Relaxed structures from a DFT study of an O vacancy near the interface of amorphous HfO2 on amorphous In2O3

They can include metastable forms and reference structures, such as a clean host or a free molecule. Learned potentials proposed many of the starting structures, and made any amorphous part.

A reaction's end (H2Hf40In52O157), relaxed in r2SCAN:
251
Lattice="11 0 0 0 11 0 0 0 26.2338" pbc="T T T"
O 0.049 9.574 0.048
O 9.499 7.137 0.138
O 1.519 1.062 0.189
Hf 5.466 5.501 0.225
O 5.812 9.503 0.258
In 9.554 0.03 0.497
O 10.875 4.575 0.49
O 3.758 6.455 0.462
O 7.591 0.829 0.651
In 1.717 5.698 0.794
O 2.658 3.71 0.926
O 2.889 9.858 0.996
In 0.712 2.812 1.201
In 5.651 0.363 1.395
O 6.36 7.225 1.432
In 4.187 8.272 1.398
O 8.62 9.275 1.495
O 3.802 1.353 1.611
O 9.899 1.782 1.732
In 10.772 8.409 1.895
In 7.962 2.895 2.018
O 5.535 4.652 2.001
O 1.652 7.482 2.064
In 2.183 0.2 2.453
O 6.14 2.056 2.601
In 4.218 3.131 2.664
O 8.248 4.855 2.766
O 1.075 4.979 2.86
O 0.235 10.268 3.015
O 1.322 2.024 3.127
In 7.474 9.271 3.221
O 5.593 10.209 3.209
In 6.457 5.987 3.341
O 4.302 7.511 3.381
In 10.112 5.367 3.486
O 10.069 7.497 3.655
In 10.287 1.451 3.842
In 2.381 6.541 3.802
O 8.287 2.144 4.056
O 3.533 4.552 4.125
O 7.172 7.628 4.34
In 1.615 3.648 4.543
O 2.692 10.636 4.466
In 6.362 1.015 4.559
O 4.382 2.04 4.616
O 10.477 3.501 4.666
In 4.266 9.103 4.821
O 7.951 10.523 4.815
In 0.801 9.667 5.027
O 6.447 5.038 5.335
O 2.262 8.139 5.264
O 1.39 5.636 5.543
In 8.933 7.597 5.519
In 8.311 3.639 5.576
O 9.258 5.563 5.57
O 10.698 0.534 5.656
In 4.816 3.754 5.785
In 3.234 0.922 6.123
O 5.104 10.709 6.134
O 6.734 2.398 6.246
O 1.845 2.606 6.348
O 10.346 8.925 6.434
O 4.623 7.935 6.617
In 8.965 10.59 6.624
In 10.847 4.993 6.829
In 2.684 6.791 6.954
In 6.034 6.358 7.108
O 7.587 7.913 7.094
O 4.185 5.226 7.202
In 0.332 1.67 7.482
O 4.227 2.379 7.452
O 9.736 3.249 7.471
O 1.877 10.959 7.591
In 5.675 9.4 7.856
In 6.034 1.449 7.958
O 1.536 5.061 8.139
O 7.407 10.79 8.096
O 10.113 0.182 8.361
O 9.855 6.078 8.437
O 1.592 7.756 8.441
In 2.985 3.677 8.512
In 0.418 9.444 8.51
O 7.24 5.183 8.593
In 8.2 7.301 9.041
O 4.69 10.984 9.031
O 5.975 7.721 9.085
O 1.498 2.224 9.334
In 9.018 4.042 9.37
In 2.676 0.418 9.602
In 0.642 6.241 9.577
O 9.634 8.848 9.625
O 6.486 2.341 9.767
In 8.648 10.915 9.957
O 4.048 4.321 10.132
In 6.074 4.416 10.177
O 1.379 10.006 10.421
O 10.678 4.609 10.527
O 9.407 1.954 10.585
O 6.613 10.018 10.929
In 5.507 0.842 10.957
In 0.408 2.749 11.131
In 5.679 8.011 11.149
O 3.591 7.413 11.24
O 7.942 7.37 11.172
O 7.921 4.341 11.294
O 3.523 1.175 11.409
O 0.608 7.102 11.457
O 5.774 5.896 11.724
In 9.768 8.263 11.728
In 2.054 8.637 11.829
O 1.929 4.247 11.986
In 3.712 5.407 11.955
O 9.066 10.285 11.974
In 8.32 2.612 12.385
O 6.782 1.215 12.528
In 7.671 5.933 12.733
O 0.909 1.498 12.843
In 0.222 5.407 12.794
In 2.943 2.413 13.044
O 10.242 3.605 13.027
In 7.191 10.235 13.123
O 4.55 3.692 13.16
O 5.843 8.61 13.228
O 9.549 6.786 13.35
O 0.222 9.036 13.273
In 10.429 10.961 13.351
O 3.143 9.07 13.556
O 9.195 1.514 14.037
O 7.232 3.521 14.201
O 3.961 6.087 14.194
O 1.598 3.808 14.515
O 3.588 1.07 14.622
O 6.705 6.043 14.599
O 8.757 9.279 14.614
Hf 0.087 2.599 14.68
O 0.796 6.385 14.655
Hf 4.532 8.081 14.709
Hf 5.42 4.317 14.813
In 2.225 10.455 14.761
Hf 10.477 7.968 15.035
O 6.824 0.3 15.123
O 0.443 0.489 15.207
Hf 2.42 5.493 15.519
Hf 7.871 2.169 15.579
O 9.645 3.556 15.737
O 1.207 8.812 15.698
O 6.178 8.441 15.879
O 3.624 3.877 16.038
O 3.819 9.743 16.09
Hf 4.893 0.61 16.155
O 5.856 2.582 16.243
O 9.191 6.492 16.257
O 3.355 7.154 16.413
Hf 8.041 10.012 16.392
Hf 7.116 6.818 16.458
O 9.045 0.787 16.578
O 5.67 5.361 16.746
O 0.851 2.334 16.796
O 10.049 9.386 16.873
Hf 10.949 0.595 17.328
Hf 9.302 4.713 17.281
O 1.73 5.074 17.401
Hf 2.296 8.551 17.359
O 7.956 3.201 17.501
O 6.252 10.731 17.486
O 3.646 1.085 17.652
Hf 2.566 3.099 17.651
O 7.849 8.357 17.752
Hf 6.178 3.961 18.013
O 1.475 10.404 17.956
O 0.67 7.466 18.097
O 7.585 5.6 18.292
O 4.401 3.271 18.641
O 10.539 4.477 18.793
Hf 9.939 8.591 18.791
O 8.577 10.358 18.787
O 10.176 1.495 19.041
Hf 6.675 9.646 19.056
O 1.691 1.72 19.24
Hf 1.034 5.754 19.291
H 3.521 6.457 19.262
O 3.081 8.889 19.309
Hf 2.915 0.089 19.353
O 5.826 7.874 19.432
O 2.168 4.046 19.622
H 3.418 6.153 19.947
O 9.019 7.183 19.885
O 4.953 10.464 19.96
Hf 0.249 2.899 20.124
O 6.053 4.439 20.142
Hf 7.074 6.424 20.242
O 10.549 9.831 20.261
Hf 9.007 0.519 20.427
O 7.175 1.636 20.55
Hf 4.147 3.421 20.609
O 0.501 7.318 20.601
O 3.731 1.439 20.977
Hf 4.358 8.469 20.993
O 7.302 10.14 21.03
O 0.233 4.866 21.161
O 9.537 2.462 21.292
O 8.373 5.119 21.286
O 2.023 10.582 21.284
Hf 5.728 0.566 21.606
O 5.469 6.879 21.647
Hf 7.441 3.394 21.736
Hf 0.904 8.946 21.727
Hf 9.859 6.489 21.818
O 3.263 4.606 21.907
O 1.028 2.479 21.985
O 7.809 7.606 21.985
O 2.772 7.862 22.072
O 5.43 2.653 22.177
O 9.344 0.099 22.387
O 4.799 9.843 22.435
O 10.055 8.489 22.608
Hf 2.33 1.061 22.734
Hf 8.162 9.498 22.929
Hf 1.261 4.439 23.01
O 6.419 4.677 23.075
O 0.569 6.413 23.203
Hf 10.132 1.825 23.326
O 8.116 2.659 23.43
Hf 6.674 6.619 23.419
O 6.726 0.189 23.478
Hf 4.42 4.335 23.628
O 0.744 0.6 23.817
O 2.941 2.764 23.801
O 9.071 6.318 23.814
O 1.222 8.975 23.833
O 10.69 3.703 24.001
Hf 2.675 7.235 24.116
O 4.735 6.319 24.179
O 6.581 8.573 24.202
O 3.311 0.214 24.302
O 2.56 5.186 24.368
Hf 5.124 10.115 24.566
Hf 10.524 7.862 24.682
O 8.88 9.225 24.846
O 9.265 1.172 25.018
O 3.586 8.807 24.991
Hf 7.301 1.846 25.122
O 5.367 1.042 25.509
O 5.015 3.759 25.472
In 9.274 4.961 25.48
O 7.1 6.245 25.453
Hf 1.849 10.208 25.46
O 1.243 7.199 25.598
In 3.433 2.156 25.846
O 7.844 3.539 26.154
Hf 7.571 8.14 26.217

A reaction's end (H2Hf40In52O157), relaxed in r2SCAN:
251
Lattice="11 0 0 0 11 0 0 0 26.2338" pbc="T T T"
O 5.914 9.435 0.116
O 9.546 7.111 0.234
Hf 7.71 8.11 0.215
Hf 5.498 5.517 0.3
O 10.996 4.553 0.383
O 1.123 0.849 0.469
O 3.831 6.491 0.573
In 9.818 0.198 0.655
O 7.718 0.807 0.706
In 1.777 5.703 0.718
O 2.715 3.666 0.937
O 2.849 9.718 1.033
In 5.722 0.314 1.355
In 0.752 2.876 1.351
O 3.789 1.279 1.547
In 4.349 8.32 1.546
O 6.402 7.193 1.57
O 8.658 9.294 1.637
O 9.861 1.979 1.883
In 10.731 8.337 1.899
O 5.608 4.561 2.037
In 7.894 2.958 2.073
O 1.566 7.352 2.091
In 2.126 0.15 2.425
O 6.132 1.941 2.641
In 4.213 3.055 2.668
O 1.018 4.822 2.841
O 8.236 4.893 2.837
O 5.424 9.899 2.942
O 0.185 10.216 2.972
O 1.335 1.972 3.226
In 7.411 9.267 3.293
In 6.398 5.975 3.438
O 4.301 7.37 3.482
In 10.11 5.353 3.562
O 10.108 7.478 3.745
In 2.356 6.467 3.799
In 10.239 1.542 3.942
O 3.525 4.502 4.117
O 8.227 2.237 4.162
O 7.16 7.624 4.416
O 2.641 10.596 4.466
O 4.368 2.022 4.645
In 1.622 3.608 4.588
In 6.357 1.092 4.659
O 10.484 3.522 4.805
In 4.192 9.045 4.844
O 7.853 10.572 4.835
In 0.733 9.614 4.978
O 2.21 8.1 5.255
O 6.402 5.041 5.41
O 1.379 5.6 5.545
O 9.226 5.56 5.64
In 8.916 7.582 5.574
O 10.652 0.507 5.671
In 8.251 3.682 5.701
In 4.764 3.748 5.83
In 3.194 0.879 6.131
O 5.072 10.67 6.089
O 6.671 2.439 6.345
O 1.822 2.574 6.39
O 10.317 8.93 6.457
In 8.925 10.578 6.646
O 4.571 7.928 6.665
In 10.836 4.948 6.848
In 2.643 6.78 6.964
O 7.556 7.935 7.136
O 4.141 5.217 7.233
In 5.987 6.364 7.175
In 0.303 1.651 7.516
O 4.175 2.348 7.486
O 9.694 3.231 7.524
O 1.852 10.952 7.626
In 5.659 9.399 7.863
In 5.987 1.459 8.037
O 7.371 10.807 8.107
O 1.508 5.052 8.154
O 10.079 0.174 8.383
O 9.832 6.069 8.454
O 1.562 7.749 8.451
In 0.401 9.444 8.526
In 2.955 3.667 8.553
O 7.216 5.179 8.62
In 8.189 7.303 9.068
O 5.953 7.724 9.111
O 4.671 10.965 9.058
O 1.469 2.219 9.364
In 9.002 4.047 9.41
In 2.658 0.418 9.626
In 0.616 6.244 9.594
O 9.624 8.846 9.645
O 6.451 2.345 9.834
In 8.625 10.916 9.985
O 4.032 4.351 10.145
In 6.057 4.423 10.219
O 1.364 10.004 10.438
O 10.667 4.616 10.549
O 9.384 1.966 10.605
O 6.631 10.032 10.937
In 5.488 0.829 11.011
In 0.387 2.757 11.161
O 7.939 7.384 11.195
In 5.675 8.024 11.173
O 7.909 4.349 11.32
O 3.586 7.435 11.263
O 3.506 1.189 11.425
O 0.605 7.108 11.475
O 5.77 5.913 11.748
In 9.771 8.276 11.751
In 2.045 8.65 11.857
O 1.925 4.261 11.988
In 3.703 5.431 11.976
O 9.081 10.302 11.994
In 8.307 2.617 12.412
O 6.777 1.21 12.564
In 0.227 5.421 12.825
In 7.678 5.945 12.752
O 0.904 1.514 12.867
O 10.231 3.625 13.038
In 2.936 2.442 13.06
O 4.555 3.712 13.165
O 5.846 8.636 13.238
In 7.211 10.24 13.153
O 0.23 9.047 13.294
O 9.55 6.805 13.372
In 10.427 10.966 13.402
O 3.148 9.105 13.569
O 9.206 1.535 14.061
O 7.238 3.524 14.215
O 3.96 6.114 14.201
O 1.59 3.85 14.509
O 3.6 1.096 14.625
O 6.717 6.051 14.612
O 8.769 9.324 14.62
Hf 0.085 2.624 14.691
O 0.799 6.404 14.682
Hf 4.531 8.111 14.728
Hf 5.432 4.328 14.824
In 2.234 10.48 14.789
O 6.852 0.334 15.149
Hf 10.482 7.988 15.064
O 0.461 0.513 15.24
Hf 2.434 5.519 15.528
Hf 7.895 2.195 15.614
O 9.645 3.595 15.749
O 1.225 8.817 15.716
O 6.183 8.459 15.881
O 3.625 3.888 16.021
O 3.833 9.773 16.102
Hf 4.908 0.644 16.157
O 5.872 2.612 16.26
O 9.201 6.517 16.278
O 3.374 7.181 16.42
Hf 8.07 10.053 16.415
Hf 7.12 6.839 16.47
O 9.095 0.814 16.608
O 0.855 2.41 16.765
O 5.673 5.379 16.75
O 10.05 9.365 16.868
Hf 9.313 4.74 17.311
Hf 0.017 0.688 17.385
O 1.788 5.11 17.436
Hf 2.297 8.556 17.38
O 7.975 3.223 17.529
O 6.252 10.761 17.488
Hf 2.587 3.126 17.648
O 3.656 1.132 17.65
O 7.848 8.383 17.752
O 1.498 10.412 17.943
Hf 6.201 3.999 18.032
O 0.683 7.477 18.132
O 7.592 5.63 18.297
O 4.41 3.331 18.633
O 10.574 4.491 18.804
Hf 9.911 8.594 18.781
O 8.558 10.375 18.799
Hf 6.656 9.662 19.047
O 10.132 1.541 19.061
O 1.611 1.709 19.123
H 3.487 6.409 19.227
Hf 2.908 0.13 19.349
Hf 1.061 5.761 19.32
O 3.105 8.923 19.335
O 5.817 7.903 19.419
O 2.187 4.021 19.646
O 9.007 7.204 19.892
H 3.394 6.231 19.956
O 4.949 10.513 19.975
O 6.046 4.495 20.147
Hf 0.269 2.895 20.166
Hf 7.05 6.443 20.28
O 10.52 9.835 20.251
Hf 8.993 0.543 20.429
O 7.211 1.704 20.565
Hf 4.136 3.509 20.597
O 0.498 7.31 20.635
O 3.717 1.541 20.893
Hf 4.346 8.611 21.018
O 7.223 10.143 21.041
O 0.271 4.838 21.185
O 8.436 5.073 21.21
O 1.946 10.648 21.223
O 9.598 2.435 21.346
Hf 5.71 0.677 21.607
O 5.412 6.98 21.606
Hf 0.857 8.988 21.713
Hf 7.479 3.431 21.79
Hf 9.87 6.458 21.831
O 3.262 4.691 21.93
O 1.131 2.416 21.978
O 7.84 7.495 22.008
O 2.764 7.964 22.036
O 5.424 2.722 22.188
O 9.333 0.075 22.382
O 4.376 10.33 22.483
O 10.026 8.463 22.618
Hf 2.466 0.971 22.771
Hf 8.106 9.478 22.872
Hf 1.328 4.396 23.015
O 6.42 4.791 23.013
O 0.636 6.393 23.205
Hf 10.216 1.748 23.316
O 6.722 0.29 23.443
O 8.187 2.734 23.491
Hf 6.55 6.745 23.451
Hf 4.445 4.364 23.627
O 6.252 8.764 23.64
O 0.821 0.565 23.8
O 3.009 2.764 23.767
O 1.173 8.976 23.81
O 9.178 6.225 23.864
O 10.761 3.619 23.989
Hf 2.634 7.237 24.047
O 4.639 6.37 24.116
O 2.55 5.167 24.438
Hf 5.075 10.178 24.549
O 3.23 0.351 24.647
Hf 10.492 7.82 24.688
O 8.616 8.96 24.784
O 3.538 8.851 24.886
O 9.352 1.078 25.017
Hf 7.423 1.766 25.137
In 9.394 4.762 25.362
O 6.978 6.436 25.443
O 5.478 1.075 25.546
O 5.03 3.832 25.48
Hf 1.805 10.089 25.522
O 1.28 7.272 25.598
In 3.539 2.193 25.832
O 7.878 3.526 26.164
O 10.912 9.478 26.205

A reaction's end (H2Hf40In52O157), relaxed in r2SCAN:
251
Lattice="11 0 0 0 11 0 0 0 26.2338" pbc="T T T"
Hf 7.724 8.152 0.181
Hf 5.658 5.444 0.31
O 9.54 7.179 0.264
O 5.838 9.482 0.275
O 10.975 4.598 0.392
In 1.837 5.686 0.465
O 3.949 6.404 0.508
O 1.048 0.847 0.577
In 9.835 0.241 0.659
O 7.711 0.909 0.769
O 2.693 3.683 0.988
O 2.792 9.675 1.103
In 4.306 8.268 1.342
In 5.697 0.354 1.405
In 0.73 2.929 1.413
O 3.75 1.283 1.603
O 6.532 7.169 1.606
O 8.673 9.384 1.627
In 10.741 8.31 1.847
O 9.876 2.013 1.926
In 7.884 2.876 2.046
O 1.524 7.197 2.008
O 5.595 4.591 2.104
In 2.095 0.152 2.442
O 6.073 2.011 2.673
In 4.182 3.076 2.686
O 0.945 4.713 2.898
O 0.208 10.139 3.027
O 8.174 4.698 3.166
O 5.602 10.178 3.236
O 1.315 1.943 3.301
In 7.493 9.24 3.285
O 4.3 7.46 3.354
In 6.323 6.035 3.45
In 10.114 5.364 3.587
In 2.362 6.418 3.715
O 10 7.47 3.687
In 10.249 1.489 3.97
O 8.214 2.007 4.106
O 3.484 4.527 4.133
O 7.103 7.649 4.455
O 2.659 10.565 4.5
In 6.306 0.951 4.608
In 1.578 3.589 4.632
O 4.304 2.02 4.655
In 4.236 9.051 4.808
O 10.397 3.469 4.88
O 7.895 10.444 4.929
In 0.766 9.575 5.003
O 2.239 8.037 5.181
In 8.126 3.729 5.333
O 6.315 5.083 5.402
O 1.274 5.599 5.5
In 8.881 7.574 5.58
O 10.699 0.462 5.7
O 9.181 5.555 5.658
In 4.748 3.719 5.829
In 3.187 0.869 6.142
O 5.079 10.691 6.134
O 6.654 2.45 6.23
O 1.816 2.554 6.419
O 10.333 8.873 6.441
O 4.574 7.934 6.629
In 8.971 10.553 6.671
In 10.76 4.85 6.836
In 2.598 6.727 6.894
O 4.106 5.211 7.199
In 5.948 6.354 7.202
O 7.552 7.917 7.162
O 4.183 2.345 7.488
In 0.313 1.607 7.557
O 9.77 3.135 7.618
O 1.867 10.906 7.62
In 5.685 9.381 7.866
In 6.016 1.449 7.952
O 1.492 4.998 8.086
O 7.388 10.805 8.076
O 10.1 0.103 8.406
O 9.817 6.015 8.447
O 1.544 7.69 8.389
In 2.933 3.633 8.565
O 7.19 5.165 8.598
In 0.412 9.388 8.55
O 4.692 10.952 9.01
In 8.18 7.233 9.071
O 5.92 7.694 9.104
O 1.495 2.154 9.367
In 9.003 3.97 9.397
In 0.622 6.169 9.55
In 2.687 0.362 9.623
O 9.614 8.8 9.634
O 6.467 2.317 9.759
In 8.614 10.851 10.015
O 4.042 4.371 10.094
In 6.059 4.381 10.203
O 1.413 9.927 10.405
O 10.696 4.524 10.493
O 9.38 1.873 10.589
O 6.673 10.004 10.845
In 5.522 0.79 10.958
In 0.385 2.667 11.168
O 7.935 7.315 11.178
In 5.7 7.985 11.189
O 7.925 4.284 11.253
O 3.602 7.401 11.269
O 3.549 1.175 11.373
O 0.604 7.054 11.403
O 5.792 5.863 11.734
In 9.766 8.219 11.73
O 1.954 4.207 11.902
In 2.037 8.586 11.884
In 3.721 5.394 11.98
O 9.06 10.231 12.039
In 8.33 2.567 12.392
O 6.788 1.171 12.516
In 0.267 5.335 12.746
In 7.701 5.838 12.745
O 0.917 1.435 12.853
O 10.249 3.557 12.963
In 2.945 2.396 13.053
O 4.556 3.683 13.139
O 5.835 8.675 13.209
O 0.231 8.97 13.223
In 7.214 10.239 13.223
O 9.568 6.725 13.309
In 10.396 10.863 13.502
O 3.112 9.078 13.58
O 9.218 1.504 14.039
O 7.255 3.56 14.111
O 4.013 6.088 14.187
O 1.601 3.818 14.427
O 0.867 6.386 14.512
O 3.605 1.062 14.584
O 6.771 6.059 14.587
Hf 0.111 2.572 14.684
O 8.882 9.326 14.737
Hf 5.434 4.36 14.795
Hf 4.515 8.121 14.76
In 2.231 10.442 14.856
Hf 10.51 7.858 14.982
O 6.892 0.344 15.141
O 0.468 0.484 15.248
Hf 2.432 5.498 15.5
Hf 7.907 2.235 15.567
O 9.661 3.626 15.645
O 1.125 8.781 15.749
O 6.18 8.447 15.864
O 3.625 3.918 16
Hf 4.895 0.648 16.148
O 3.872 9.78 16.053
O 5.889 2.647 16.192
O 9.269 6.539 16.198
O 3.297 7.218 16.338
Hf 7.175 6.874 16.436
Hf 8.109 10.151 16.523
O 9.085 0.94 16.631
O 0.854 2.418 16.699
O 5.702 5.426 16.711
O 10.107 9.723 17.122
Hf 9.374 4.739 17.243
O 1.631 5.106 17.324
O 7.994 3.273 17.446
Hf 0.042 0.68 17.459
Hf 2.192 8.461 17.471
O 6.227 10.725 17.456
O 3.618 1.194 17.574
Hf 2.552 3.146 17.64
O 7.926 8.408 17.741
O 1.573 10.397 17.936
Hf 6.213 4.02 17.979
O 0.471 7.492 18.09
O 7.663 5.657 18.223
O 4.423 3.358 18.579
O 10.523 4.437 18.799
Hf 9.855 8.674 18.829
O 8.364 10.436 18.9
O 1.544 1.719 19.042
H 2.651 6.832 19.019
O 10.092 1.538 19.102
Hf 6.489 9.712 19.131
O 3.299 9.038 19.181
Hf 0.996 5.823 19.299
O 5.83 7.82 19.338
Hf 2.953 0.185 19.36
O 2.14 4.064 19.593
H 4.115 5.659 19.725
O 4.982 10.879 19.848
O 9.072 7.162 19.92
O 6.235 4.418 20.079
Hf 0.246 2.924 20.156
Hf 7.171 6.388 20.193
Hf 3.999 7.443 20.345
O 10.473 9.905 20.284
Hf 8.912 0.619 20.473
Hf 4.151 3.758 20.517
O 0.522 7.4 20.627
O 7.213 1.81 20.659
O 3.648 1.747 20.844
O 7.099 10.242 21.112
O 0.25 4.909 21.18
O 1.958 10.729 21.199
O 8.427 5.157 21.342
O 9.586 2.507 21.38
Hf 5.587 0.831 21.525
O 5.511 6.67 21.492
Hf 0.881 9.084 21.689
Hf 7.467 3.504 21.864
Hf 9.898 6.547 21.852
O 2.834 7.948 21.921
O 1.099 2.482 21.992
O 3.188 4.772 21.985
O 7.82 7.618 22.003
O 5.377 2.903 22.162
O 9.302 0.139 22.414
O 10.044 8.537 22.637
O 4.281 10.927 22.738
Hf 2.487 1.065 22.796
Hf 8.039 9.566 22.89
Hf 1.323 4.454 23.004
O 6.47 4.793 23.236
O 0.678 6.469 23.187
Hf 10.241 1.787 23.315
Hf 6.48 6.819 23.349
O 6.806 0.334 23.597
O 8.223 2.813 23.571
Hf 4.447 4.398 23.618
O 6.187 8.836 23.693
O 0.821 0.601 23.812
O 2.994 2.827 23.806
O 1.23 9.044 23.752
O 9.254 6.29 23.907
O 4.563 6.44 23.938
Hf 2.657 7.315 23.936
O 10.775 3.66 24.012
O 2.497 5.238 24.513
Hf 5.048 10.321 24.545
Hf 10.499 7.885 24.665
O 8.619 9.03 24.795
O 3.142 0.427 24.861
O 3.554 8.9 24.9
O 9.373 1.157 25.068
Hf 7.426 1.765 25.118
In 9.386 4.731 25.306
O 6.922 6.564 25.388
O 4.969 3.872 25.507
Hf 1.802 10.067 25.533
O 5.467 1.145 25.615
O 1.319 7.416 25.568
In 3.518 2.241 25.873
O 7.781 3.667 26.225
O 10.896 9.509 26.209

A reaction's end (Hf40In52O157), relaxed in r2SCAN:
249
Lattice="11 0 0 0 11 0 0 0 26.2338" pbc="T T T"
O 10.874 9.488 0.004
Hf 7.706 8.132 0.203
Hf 5.594 5.479 0.341
O 9.514 7.14 0.251
O 5.822 9.459 0.259
O 10.989 4.573 0.406
O 3.899 6.443 0.515
In 9.831 0.231 0.632
O 1.059 0.834 0.562
In 1.809 5.694 0.564
O 7.728 0.864 0.738
O 2.716 3.677 0.995
O 2.781 9.678 1.1
In 5.726 0.337 1.393
In 0.757 2.913 1.42
In 4.295 8.286 1.407
O 3.777 1.268 1.597
O 6.511 7.157 1.626
O 8.66 9.33 1.657
O 9.896 1.984 1.892
In 10.723 8.317 1.891
In 7.922 2.871 2.047
O 5.579 4.599 2.117
O 1.52 7.244 2.067
In 2.115 0.148 2.448
O 6.099 2.011 2.636
In 4.186 3.064 2.704
O 1.011 4.752 2.897
O 8.258 4.735 3.009
O 0.196 10.177 3.057
O 5.628 10.163 3.227
O 1.364 1.95 3.288
In 7.495 9.184 3.335
O 4.256 7.497 3.383
In 6.502 5.934 3.457
In 10.15 5.332 3.617
O 10.038 7.456 3.74
In 2.358 6.433 3.784
In 10.278 1.426 3.919
O 8.241 2.005 4.095
O 3.498 4.506 4.178
O 7.163 7.576 4.497
O 2.677 10.553 4.494
In 6.338 0.945 4.573
O 4.348 1.992 4.652
In 1.571 3.601 4.665
O 10.426 3.416 4.766
In 4.235 9.038 4.846
O 7.905 10.436 4.935
In 0.79 9.578 5.029
O 2.241 8.037 5.274
O 6.417 4.999 5.417
In 8.297 3.574 5.531
O 1.271 5.584 5.566
O 10.714 0.462 5.691
O 9.228 5.488 5.671
In 8.958 7.518 5.651
In 4.796 3.705 5.822
In 3.201 0.858 6.134
O 6.688 2.376 6.231
O 5.095 10.672 6.161
O 1.835 2.546 6.438
O 10.369 8.886 6.471
O 4.619 7.898 6.635
In 8.994 10.543 6.668
In 10.76 4.941 7.017
In 2.624 6.723 6.991
O 4.179 5.184 7.242
In 6.022 6.325 7.153
O 7.583 7.882 7.187
O 9.635 3.103 7.428
In 0.329 1.583 7.533
O 4.209 2.321 7.473
O 1.883 10.884 7.607
In 6.004 1.356 7.891
In 5.725 9.317 7.874
O 1.57 5.014 8.137
O 7.406 10.753 8.081
O 10.086 6.461 8.304
O 10.125 0.101 8.399
In 2.971 3.603 8.548
O 7.288 5.136 8.597
O 1.702 7.691 8.576
In 0.383 9.271 8.576
O 4.711 10.934 9.018
In 8.274 7.164 9.088
O 5.946 7.631 9.112
In 8.703 3.489 9.344
O 1.507 2.156 9.366
In 2.667 0.336 9.599
O 6.629 2.369 9.619
In 0.706 6.065 9.714
O 9.572 8.854 9.692
O 10.454 4.361 9.988
In 8.631 10.8 9.998
O 4.046 4.179 10.192
In 6.038 4.472 10.181
O 1.351 9.977 10.439
O 9.335 1.804 10.636
In 5.588 0.798 10.877
O 6.689 9.993 10.854
In 0.359 2.878 11.093
O 7.929 7.302 11.186
In 5.684 7.997 11.166
O 3.607 1.113 11.341
O 7.837 4.259 11.305
O 3.575 7.43 11.257
O 1.674 4.728 11.541
O 0.47 7.152 11.454
O 5.739 5.891 11.736
In 9.699 8.272 11.811
In 2.003 8.606 11.863
In 3.658 5.417 11.961
O 9.051 10.292 12.061
In 8.287 2.584 12.432
O 6.736 1.188 12.517
In 7.676 5.863 12.743
O 0.972 1.6 12.758
O 10.237 3.685 12.878
In 3.055 2.232 13.027
In 0.234 5.516 12.957
O 4.453 3.707 13.126
O 5.84 8.669 13.191
In 7.207 10.251 13.221
O 0.22 9.054 13.299
O 9.508 6.798 13.412
In 10.488 10.993 13.358
O 3.129 9.089 13.552
O 9.28 1.577 14.026
O 7.212 3.493 14.176
O 1.599 3.973 14.241
O 3.983 6.103 14.166
O 3.665 1.025 14.601
Hf 0.139 2.68 14.607
O 6.719 6.027 14.583
Hf 4.532 8.114 14.715
O 8.755 9.323 14.669
Hf 5.409 4.329 14.806
O 0.786 6.457 14.762
In 2.253 10.449 14.822
Hf 10.442 8.044 15.133
O 6.906 0.366 15.156
O 0.519 0.576 15.16
Hf 2.448 5.538 15.524
Hf 7.949 2.211 15.616
O 9.69 3.655 15.651
O 1.198 8.864 15.731
O 6.19 8.443 15.838
O 3.599 3.877 15.939
O 3.865 9.775 16.087
Hf 4.93 0.635 16.2
O 5.909 2.617 16.262
O 9.224 6.545 16.269
O 3.357 7.221 16.33
Hf 7.145 6.844 16.452
Hf 8.078 10.079 16.49
O 9.155 0.834 16.6
O 0.908 2.5 16.621
O 5.703 5.362 16.715
O 10.033 9.349 16.895
Hf 9.399 4.755 17.287
Hf 0.111 0.807 17.401
O 1.819 5.139 17.416
Hf 2.275 8.545 17.388
O 8.056 3.234 17.477
O 6.246 10.714 17.48
O 3.654 1.188 17.619
Hf 2.596 3.173 17.659
O 7.823 8.37 17.773
O 1.515 10.44 17.916
Hf 6.255 3.982 18
O 0.661 7.504 18.136
O 7.655 5.616 18.248
O 4.424 3.427 18.577
O 10.645 4.473 18.767
Hf 9.899 8.626 18.81
O 8.465 10.379 18.821
O 10.106 1.566 19.046
O 1.535 1.74 18.976
Hf 6.544 9.655 19.125
O 3.194 9.019 19.213
O 5.788 7.807 19.344
Hf 2.935 0.177 19.378
Hf 1.21 5.876 19.378
O 2.187 3.999 19.651
O 9.043 7.195 19.905
O 4.971 10.777 19.872
Hf 0.252 2.958 20.14
O 6.168 4.435 20.087
Hf 7.129 6.391 20.202
O 10.491 9.901 20.248
Hf 8.949 0.595 20.42
Hf 4.126 3.664 20.549
Hf 3.963 7.605 20.476
O 7.217 1.788 20.604
O 0.494 7.421 20.642
O 3.657 1.708 20.805
O 7.169 10.223 21.055
O 0.283 4.919 21.18
O 1.928 10.748 21.203
O 9.597 2.488 21.338
O 8.432 5.128 21.284
Hf 5.631 0.764 21.533
O 5.432 6.601 21.464
Hf 0.838 9.102 21.72
Hf 7.458 3.481 21.831
Hf 9.891 6.522 21.834
O 1.105 2.48 21.986
O 3.203 4.725 21.988
O 7.765 7.58 21.981
O 2.769 8.025 22.01
O 5.384 2.836 22.162
O 9.318 0.116 22.37
O 9.999 8.514 22.626
O 4.26 10.919 22.726
Hf 2.48 1.062 22.814
Hf 8.036 9.548 22.878
Hf 1.319 4.443 23.022
O 6.455 4.78 23.192
O 0.656 6.455 23.2
Hf 10.232 1.778 23.285
Hf 6.448 6.8 23.359
O 6.788 0.308 23.519
O 8.214 2.765 23.514
Hf 4.44 4.388 23.632
O 6.156 8.827 23.642
O 0.816 0.591 23.808
O 2.999 2.816 23.817
O 1.152 9.031 23.803
O 9.224 6.269 23.887
O 4.539 6.434 23.944
O 10.756 3.648 24.002
Hf 2.612 7.302 23.997
O 2.493 5.219 24.517
Hf 5.027 10.299 24.535
Hf 10.467 7.865 24.676
O 8.583 9.007 24.792
O 3.139 0.426 24.861
O 3.517 8.907 24.896
O 9.366 1.113 25.02
Hf 7.437 1.759 25.104
In 9.401 4.747 25.33
O 6.881 6.555 25.391
O 4.984 3.88 25.519
Hf 1.779 10.085 25.548
O 5.486 1.121 25.583
O 1.275 7.369 25.6
In 3.542 2.234 25.884
O 7.835 3.595 26.184
